Relaxed structures from a DFT study of anatase TiO2 with 1 Sc for Ti and 1 V for Ti in 8 formula units; lowest arrangement found, stress-free

They can include metastable forms, forms that only their symmetry keeps from distorting, and reference structures, such as a clean host or a free molecule. Many lattices were held, and may come from another functional. Learned potentials proposed many of the starting structures, and made any amorphous part.

A crystal, started in the anatase structure (16 O, 1 Sc, 6 Ti and 1 V atoms), loosely relaxed in PBEsol with the lattice free:
24
Lattice="3.769 3.8259 0.0294 3.775 -3.8319 -0.0121 -0.0216 -0.0518 -9.5327" pbc="T T T"
Ti 3.759 -3.762 -9.507
Ti 3.755 0.066 -9.519
O 3.757 -1.913 -9.171
O 3.755 1.911 -9.15
O 3.74 -3.831 -7.598
O 3.78 -0.002 -7.573
Ti 3.757 -1.914 -7.18
Ti 3.757 1.896 -7.16
O 1.87 -1.879 -6.802
O 5.644 -1.915 -6.834
O 3.682 -1.989 -5.227
O 3.823 1.846 -5.202
Ti 1.865 -1.914 -4.756
Sc 1.86 1.873 -4.752
O 1.882 -0.097 -4.236
O 5.648 0.017 -4.146
O 5.678 -1.899 -2.562
O 5.667 1.838 -2.63
Ti 1.968 -0.247 -2.336
V 5.749 -0.221 -2.343
O 3.825 -0.043 -1.978
O 7.507 -0.04 -1.999
O 1.886 0.034 -0.39
O 5.673 0.055 -0.428

A crystal, started in the anatase structure (16 O, 1 Sc, 6 Ti and 1 V atoms), loosely relaxed in PBEsol with the lattice free:
24
Lattice="3.7838 3.8034 -0.0209 3.78 -3.7995 0.0318 -0.0136 0.0655 -9.6049" pbc="T T T"
O 3.816 1.926 -9.256
O 3.725 -1.872 -9.229
O 3.804 0.038 -7.658
O 7.52 0.039 -7.658
Ti 3.744 1.924 -7.267
Ti 3.796 -1.866 -7.242
O 5.66 -1.85 -6.902
O 1.877 -1.788 -6.834
O 3.714 -1.944 -5.29
O 3.82 1.863 -5.314
Ti 1.874 -1.85 -4.907
Sc 1.874 1.916 -4.799
O 1.886 -0.098 -4.248
O 5.664 0.135 -4.202
O 5.684 -1.838 -2.664
O 5.674 1.897 -2.499
Ti 1.945 0.226 -2.351
V 5.73 0.242 -2.367
O 3.833 0.029 -2
O 7.516 0.043 -2.013
O 5.68 -0.075 -0.441
O 1.889 0.014 -0.406
Ti 3.788 -0.085 -0.016
Ti 3.78 3.717 -0.023

A crystal, started in the anatase structure (ScTi6VO16), relaxed in PBEsol with the lattice free:
{"group": "P-42m", "cell": {"a": 5.325, "c": 9.686}, "sites": [["O", "2g", 0, 0, 0.2057], ["O", "2h", 0.5, 0.5, 0.214], ["O", "4m", 0, 0.5, 0.2953], ["O", "4n", 0.234, 0.234, 0.0473], ["O", "4n", 0.2488, 0.2488, 0.4578], ["Sc", "1d", 0.5, 0.5, 0], ["Ti", "2f", 0, 0.5, 0.5], ["Ti", "4n", 0.251, 0.251, 0.2535], ["V", "1a", 0, 0, 0]]}

A crystal, started in the anatase structure (ScTi6VO16), relaxed in r2SCAN+rVV10 with the lattice free:
{"group": "P-42m", "cell": {"a": 5.334, "c": 9.653}, "sites": [["O", "2g", 0, 0, 0.2065], ["O", "2h", 0.5, 0.5, 0.2149], ["O", "4m", 0, 0.5, 0.2947], ["O", "4n", 0.2338, 0.2338, 0.0465], ["O", "4n", 0.2488, 0.2488, 0.4584], ["Sc", "1d", 0.5, 0.5, 0], ["Ti", "2f", 0, 0.5, 0.5], ["Ti", "4n", 0.2509, 0.2509, 0.2535], ["V", "1a", 0, 0, 0]]}

A crystal, started in the anatase structure (ScTi6VO16), relaxed in LDA with the lattice free:
{"group": "P-42m", "cell": {"a": 5.286, "c": 9.592}, "sites": [["O", "2g", 0, 0, 0.2057], ["O", "2h", 0.5, 0.5, 0.2144], ["O", "4m", 0, 0.5, 0.2948], ["O", "4n", 0.2344, 0.2344, 0.0469], ["O", "4n", 0.2488, 0.2488, 0.4582], ["Sc", "1d", 0.5, 0.5, 0], ["Ti", "2f", 0, 0.5, 0.5], ["Ti", "4n", 0.251, 0.251, 0.2534], ["V", "1a", 0, 0, 0]]}
